Relaxed crystal structures

LaCdAsO (P4/nmm), relaxed in PBE:
{"group": "P4/nmm", "origin": 2, "cell": {"a": 4.251, "c": 9.328}, "sites": [["La", "2c", 0.25, 0.25, 0.1237], ["As", "2c", 0.25, 0.25, 0.6928], ["Cd", "2b", 0.75, 0.25, 0.5], ["O", "2a", 0.75, 0.25, 0]]}
